Relaxed point defects in Ta3Ge (I-4)

Each is one defect in a periodic cell, named by the atoms that it adds and removes. Nearby atoms may have rearranged, and its site needn't be the most stable one. Unless it was free, the lattice is the bulk crystal's, which may come from another functional.

One Ta vacancy (Ge12Ta35), relaxed in r2SCAN:
47
Lattice="0 10.3535 0 -10.3535 0 0 5.1767 -5.1767 7.7358" pbc="T T T"
Ge -4.901 2.206 0.086
Ta -0.184 3.672 0.107
Ta -10.182 6.719 0.1
Ge -5.438 8.186 0.064
Ta -9.461 1.02 1.181
Ta -2.23 1.959 1.245
Ta -0.842 9.335 1.177
Ta -7.168 2.944 1.349
Ta -3.194 7.364 1.338
Ta -8.113 8.407 1.275
Ta -4.107 4.347 1.409
Ta -6.203 6.041 1.389
Ge -3.008 -0.318 2.468
Ta 1.483 4.999 2.535
Ta -1.51 5.31 2.485
Ta -5.348 -1.483 2.609
Ge -7.308 0.3 2.563
Ta -4.963 1.485 2.614
Ge -0.279 2.978 2.68
Ge 0.286 7.345 2.687
Ta -6.044 4.141 3.775
Ta -4.327 6.227 3.797
Ta -7.392 7.094 3.8
Ta -1.962 -2.218 3.923
Ta -2.971 3.228 3.859
Ta 1.056 -0.853 3.996
Ta -1.064 0.833 3.986
Ta 1.95 2.184 3.973
Ta -3.719 -0.155 5.046
Ge 2.169 4.902 5.091
Ge -2.157 5.473 5.076
Ge -5.575 -2.018 5.223
Ge -5.027 2.091 5.213
Ta -0.166 3.675 5.208
Ta 0.165 6.677 5.247
Ta -0.905 -1.027 6.342
Ta 0.868 0.99 6.322
Ta 2.229 -1.954 6.408
Ta -2.237 1.972 6.41
Ta 4.193 -4.267 6.519
Ta -3.263 -2.949 6.471
Ta 3.217 3.002 6.534
Ta -4.14 4.288 6.529
Ge 3.089 0.312 7.494
Ge -3.048 -0.28 7.648
Ta -1.502 -4.992 7.698
Ta 1.479 5.048 7.669

One Ge vacancy (Ge11Ta36), relaxed in r2SCAN:
47
Lattice="0 10.3535 0 -10.3535 0 0 5.1767 -5.1767 7.7358" pbc="T T T"
Ta -6.682 0.208 0.005
Ge -4.892 2.188 0.087
Ta -0.147 3.67 0.094
Ta -10.209 6.72 0.089
Ge -5.451 8.209 0.071
Ta -0.825 9.364 1.201
Ta -9.236 0.95 1.323
Ta -2.21 1.961 1.263
Ta -7.147 3.043 1.304
Ta -3.203 7.395 1.319
Ta -8.086 8.454 1.296
Ta -4.136 4.316 1.389
Ta -6.203 6.066 1.39
Ge -3.037 -0.253 2.485
Ta 1.483 5.033 2.517
Ta -1.506 5.307 2.509
Ta -5.249 1.394 2.592
Ta -5.377 -1.462 2.656
Ge -0.249 2.982 2.659
Ge 0.276 7.355 2.667
Ta -6.046 4.161 3.722
Ta -4.309 6.215 3.743
Ta -2.995 3.196 3.813
Ta -7.398 7.153 3.826
Ta -1.98 -2.222 3.898
Ta 2.035 2.178 3.879
Ta 1.041 -0.835 3.973
Ta -1.049 0.866 3.989
Ta -6.744 0.063 4.878
Ta -3.711 -0.134 5.064
Ge 2.182 4.914 5.078
Ge -2.171 5.435 5.094
Ge -4.974 2.151 5.211
Ta -0.131 3.671 5.195
Ta 0.138 6.673 5.236
Ge -5.459 -2.174 5.256
Ta -0.887 -1.019 6.323
Ta 0.859 1.026 6.326
Ta 2.226 -1.975 6.404
Ta -2.239 2.007 6.4
Ta -3.221 -2.937 6.494
Ta 3.189 2.958 6.502
Ta 4.166 -4.308 6.602
Ta -4.151 4.294 6.561
Ge -3.039 -0.23 7.63
Ge 3.044 0.29 7.591
Ta 1.488 5.039 7.661
